Relaxed crystal structures

Mg2Al2Se3S2 (P-3m1), relaxed in r2SCAN+rVV10:
{"group": "P-3m1", "cell": {"a": 3.814, "c": 15.684}, "sites": [["Mg", "2d", "1/3", "2/3", 0.1021], ["Al", "2d", "1/3", "2/3", 0.6762], ["Se", "1a", 0, 0, 0], ["Se", "2d", "1/3", "2/3", 0.3925], ["S", "2d", "1/3", "2/3", 0.8142]]}
